Relaxed structures: Pm-3m ThRh3(110) on Fm-3m CaS(100)

2 cells of ThRh3(110) on 3 of CaS(100), with [001] along [011]; the film is strained by +4.1% and −1.8% in the plane and −0.7% along its normal. The learned potential PET-MAD placed the film on the substrate, for up to three pairs of terminations. DFT then relaxed up to 6 Å on each side of the interface, with the rest of the substrate held and the rest of the film rigid, and the same atoms of each slab alone.

The interface (21 Ca, 24 Rh, 21 S and 8 Th atoms), relaxed in r2SCAN+rVV10:
74
Lattice="4.0193 0 0 0 12.0579 0 0 0 43.2" pbc="T T F"
S 2.013 2.008 7.092
S 2.013 6.027 7.092
S 2.013 10.046 7.092
Ca 0.003 4.017 7.174
Ca 0.003 8.036 7.174
Ca 0.003 12.055 7.174
Ca 2.012 2.009 9.932
Ca 2.012 6.028 9.932
Ca 2.012 10.047 9.932
S 0.001 -0.001 9.967
S 0.001 4.019 9.967
S 0.001 8.038 9.967
Ca 0 0 12.79
S 2.01 2.01 12.79
Ca 0 4.019 12.79
S 2.01 6.029 12.79
Ca 0 8.039 12.79
S 2.01 10.048 12.79
S 0 0 15.632
Ca 2.01 2.01 15.632
S 0 4.019 15.632
Ca 2.01 6.029 15.632
S 0 8.039 15.632
Ca 2.01 10.048 15.632
Ca 0 0 18.474
S 2.01 2.01 18.474
Ca 0 4.019 18.474
S 2.01 6.029 18.474
Ca 0 8.039 18.474
S 2.01 10.048 18.474
S 4.019 8.042 21.24
Ca 2.009 6.025 21.261
Ca 2.009 10.059 21.261
S 4.019 0.027 21.362
Ca 2.009 2.012 21.371
S 4.019 3.999 21.362
S 2.008 6.113 23.988
Ca 4.018 8.044 24.016
S 2.009 9.976 23.988
Ca 4.018 4.188 24.267
Ca 4.018 11.901 24.27
S 2.009 2.017 24.446
Rh 2.007 0.571 26.333
Rh 2.007 3.468 26.332
Rh 2.007 6.23 26.313
Rh 2.006 9.866 26.312
Rh 4.016 5.029 27.596
Th 4.016 8.051 27.587
Rh 4.016 11.072 27.597
Th 4.016 2.022 27.712
Rh 2.006 6.587 29.035
Rh 2.006 9.515 29.036
Rh 2.007 0.509 29.107
Rh 2.007 3.535 29.107
Th 4.016 5.059 30.488
Rh 4.016 8.051 30.488
Th 4.016 11.043 30.488
Rh 4.016 2.022 30.552
Rh 2.006 0.517 31.93
Rh 2.007 3.526 31.931
Rh 2.006 6.546 31.93
Rh 2.007 9.555 31.931
Th 4.015 2.024 33.367
Rh 4.014 5.039 33.372
Th 4.015 8.053 33.367
Rh 4.014 11.068 33.372
Rh 2.006 0.461 34.871
Rh 2.007 3.578 34.874
Rh 2.006 6.49 34.871
Rh 2.007 9.607 34.874
Rh 4.016 2.018 36.075
Th 4.017 5.041 36.136
Rh 4.016 8.047 36.075
Th 4.017 11.069 36.136

The strained slab of Pm-3m ThRh3(110) alone (24 Rh and 8 Th atoms), relaxed in r2SCAN+rVV10:
32
Lattice="4.0193 0 0 0 12.0579 0 0 0 23.04" pbc="T T F"
Rh 2.005 0.366 6.678
Rh 2.005 3.685 6.678
Rh 2.005 6.394 6.678
Rh 2.005 9.715 6.678
Th 4.015 2.028 7.683
Th 4.015 8.057 7.682
Rh 4.015 5.042 7.873
Rh 4.015 11.071 7.873
Rh 2.005 0.603 9.303
Rh 2.005 3.451 9.304
Rh 2.005 6.632 9.303
Rh 2.005 9.48 9.304
Rh 4.015 2.027 10.691
Th 4.015 5.042 10.695
Rh 4.015 8.056 10.69
Th 4.015 11.07 10.695
Rh 2.005 0.522 12.125
Rh 2.005 3.531 12.127
Rh 2.005 6.551 12.125
Rh 2.005 9.56 12.127
Th 4.014 2.029 13.562
Rh 4.013 5.044 13.567
Th 4.014 8.058 13.562
Rh 4.013 11.073 13.567
Rh 2.005 0.466 15.066
Rh 2.006 3.583 15.07
Rh 2.005 6.495 15.066
Rh 2.006 9.612 15.07
Rh 4.015 2.024 16.271
Th 4.016 5.046 16.331
Rh 4.015 8.053 16.271
Th 4.016 11.075 16.331

The interface (21 Ca, 24 Rh, 21 S and 8 Th atoms), relaxed in r2SCAN+rVV10:
74
Lattice="4.0193 0 0 0 12.0579 0 0 0 43.2" pbc="T T F"
S 2.013 2.008 6.642
S 2.013 6.027 6.642
S 2.013 10.046 6.642
Ca 0.003 4.017 6.723
Ca 0.003 8.036 6.723
Ca 0.003 12.055 6.723
S 0.001 -0.001 9.517
Ca 2.012 2.009 9.482
S 0.001 4.019 9.517
Ca 2.012 6.028 9.482
S 0.001 8.038 9.517
Ca 2.012 10.047 9.482
Ca 0 0 12.339
S 2.01 2.01 12.339
Ca 0 4.019 12.339
S 2.01 6.029 12.339
Ca 0 8.039 12.339
S 2.01 10.048 12.339
S 0 0 15.182
Ca 2.01 2.01 15.182
S 0 4.019 15.182
Ca 2.01 6.029 15.182
S 0 8.039 15.182
Ca 2.01 10.048 15.182
Ca 0 0 18.024
S 2.01 2.01 18.024
Ca 0 4.019 18.024
S 2.01 6.029 18.024
Ca 0 8.039 18.024
S 2.01 10.048 18.024
S 0 0 20.777
Ca 2.01 2.037 20.798
Ca 2.01 10.02 20.796
S 0 4.049 20.927
S 0 8.007 20.925
Ca 2.009 6.027 20.968
Ca 4.018 -0.001 23.504
S 2.009 1.961 23.512
S 2.009 10.098 23.507
Ca 0 3.906 23.868
Ca 4.019 8.144 23.862
S 2.009 6.024 24.135
Rh 2.018 2.054 25.802
Rh 2.017 9.947 25.787
Rh 0.009 3.068 26.997
Th 0.014 6.034 26.963
Rh 0.009 8.975 26.984
Th 0.013 12.056 27.015
Rh 2.021 1.474 28.44
Rh 2.021 4.56 28.359
Rh 2.021 7.483 28.354
Rh 2.021 10.577 28.413
Rh 0.011 -0.001 29.831
Rh 0.011 6.025 29.799
Th 0.011 3.041 29.853
Th 0.011 9.028 29.85
Rh 2.021 1.536 31.278
Rh 2.02 4.563 31.281
Rh 2.021 7.565 31.278
Rh 2.02 10.592 31.281
Th 0.013 0.051 32.676
Rh 0.01 3.053 32.721
Th 0.013 6.08 32.676
Rh 0.01 9.082 32.721
Rh 2.021 4.453 34.049
Rh 2.021 10.482 34.049
Rh 2.019 1.569 34.212
Rh 2.019 7.598 34.212
Rh 0.011 5.978 35.441
Rh 0.011 12.007 35.441
Th 0.015 2.925 35.685
Th 0.015 8.954 35.685
Rh 2.021 4.806 36.605
Rh 2.021 10.835 36.605

The strained slab of Pm-3m ThRh3(110) alone (24 Rh and 8 Th atoms), relaxed in r2SCAN+rVV10:
32
Lattice="4.0193 0 0 0 12.0579 0 0 0 24" pbc="T T F"
Rh 2.021 1.705 6.679
Rh 2.02 7.738 6.679
Th 0.009 5.835 7.579
Th 0.009 11.864 7.578
Rh 0.011 2.857 7.815
Rh 0.01 8.885 7.815
Rh 2.019 10.529 9.05
Rh 2.019 4.499 9.051
Rh 2.019 1.341 9.212
Rh 2.019 7.369 9.211
Rh 0.01 5.99 10.512
Rh 0.009 12.019 10.512
Th 0.009 2.993 10.582
Th 0.009 9.022 10.582
Rh 2.019 1.505 11.999
Rh 2.019 4.531 12.002
Rh 2.019 7.534 11.999
Rh 2.019 10.56 12.002
Th 0.012 0.019 13.397
Rh 0.008 3.022 13.441
Th 0.012 6.048 13.397
Rh 0.008 9.051 13.441
Rh 2.019 4.422 14.77
Rh 2.019 10.45 14.77
Rh 2.017 1.537 14.932
Rh 2.017 7.566 14.932
Rh 0.009 5.947 16.162
Rh 0.009 11.976 16.162
Th 0.013 2.893 16.406
Th 0.013 8.922 16.406
Rh 2.02 4.774 17.326
Rh 2.02 10.803 17.326

The interface (21 Ca, 24 Rh, 21 S and 8 Th atoms), relaxed in r2SCAN+rVV10:
74
Lattice="4.0193 0 0 0 12.0579 0 0 0 43.2" pbc="T T F"
S 2.013 2.008 6.976
S 2.013 6.027 6.976
S 2.013 10.046 6.976
Ca 0.003 4.017 7.057
Ca 0.003 8.036 7.057
Ca 0.003 12.055 7.057
Ca 2.012 2.009 9.816
Ca 2.012 6.028 9.816
Ca 2.012 10.047 9.816
S 0.001 -0.001 9.85
S 0.001 4.019 9.85
S 0.001 8.038 9.85
Ca 0 0 12.673
S 2.01 2.01 12.673
Ca 0 4.019 12.673
S 2.01 6.029 12.673
Ca 0 8.039 12.673
S 2.01 10.048 12.673
S 0 0 15.515
Ca 2.01 2.01 15.515
S 0 4.019 15.515
Ca 2.01 6.029 15.515
S 0 8.039 15.515
Ca 2.01 10.048 15.515
Ca 0 0 18.357
S 2.01 2.01 18.357
Ca 0 4.019 18.357
S 2.01 6.029 18.357
Ca 0 8.039 18.357
S 2.01 10.048 18.357
S 0 4.019 21.125
S 0 0.02 21.226
Ca 2.01 1.974 21.189
Ca 2.01 6.064 21.189
S 0 8.018 21.226
Ca 2.01 10.048 21.173
Ca 0 4.019 23.792
S 2.009 10.047 23.891
S 2.01 2.105 24.128
S 2.01 5.932 24.128
Ca 0 0.097 24.184
Ca 0 7.94 24.183
Rh 2.011 0.963 26.506
Rh 2.011 7.07 26.505
Th 2.01 4.016 26.687
Th 2.01 10.045 26.713
Rh 0.001 2.519 27.881
Rh 0.001 5.512 27.88
Rh 0.001 8.507 27.911
Rh 0.001 11.582 27.91
Th 2.011 1.015 29.382
Rh 2.011 4.016 29.427
Th 2.011 7.016 29.382
Rh 2.011 10.044 29.454
Rh 0.002 2.525 30.82
Rh 0.001 5.507 30.821
Rh 0.002 8.551 30.815
Rh 0.001 11.538 30.816
Rh 2.009 1.003 32.265
Th 2.013 4.015 32.276
Rh 2.009 7.032 32.265
Th 2.013 10.044 32.276
Rh 0.001 2.425 33.641
Rh 0 5.604 33.643
Rh 0.001 8.454 33.641
Rh 0 11.633 33.643
Rh 2.008 4.019 35.074
Rh 2.008 10.048 35.074
Th 2.008 0.998 35.347
Th 2.008 7.027 35.347
Rh 4.019 2.663 36.27
Rh 4.019 5.351 36.273
Rh 4.019 8.692 36.27
Rh 4.019 11.38 36.273

The strained slab of Pm-3m ThRh3(110) alone (24 Rh and 8 Th atoms), relaxed in r2SCAN+rVV10:
32
Lattice="4.0193 0 0 0 12.0579 0 0 0 23.04" pbc="T T F"
Rh 2.016 0.999 6.744
Th 2.016 4.015 6.687
Rh 2.016 7.028 6.744
Th 2.016 10.044 6.687
Rh 0.006 2.539 7.955
Rh 0.006 5.489 7.956
Rh 0.006 8.568 7.955
Rh 0.006 11.518 7.956
Rh 2.016 4.014 9.431
Rh 2.016 10.043 9.431
Th 2.016 0.999 9.468
Th 2.016 7.028 9.468
Rh 0.007 2.543 10.883
Rh 0.007 5.486 10.884
Rh 0.007 8.572 10.883
Rh 0.007 11.515 10.884
Rh 2.014 1.002 12.32
Th 2.018 4.014 12.33
Rh 2.014 7.031 12.32
Th 2.018 10.043 12.33
Rh 0.006 2.424 13.696
Rh 0.005 5.603 13.697
Rh 0.006 8.453 13.696
Rh 0.005 11.632 13.697
Rh 2.013 4.018 15.129
Rh 2.013 10.047 15.129
Th 2.013 0.997 15.402
Th 2.013 7.026 15.402
Rh 0.004 2.662 16.325
Rh 0.005 5.35 16.328
Rh 0.004 8.691 16.325
Rh 0.005 11.379 16.328
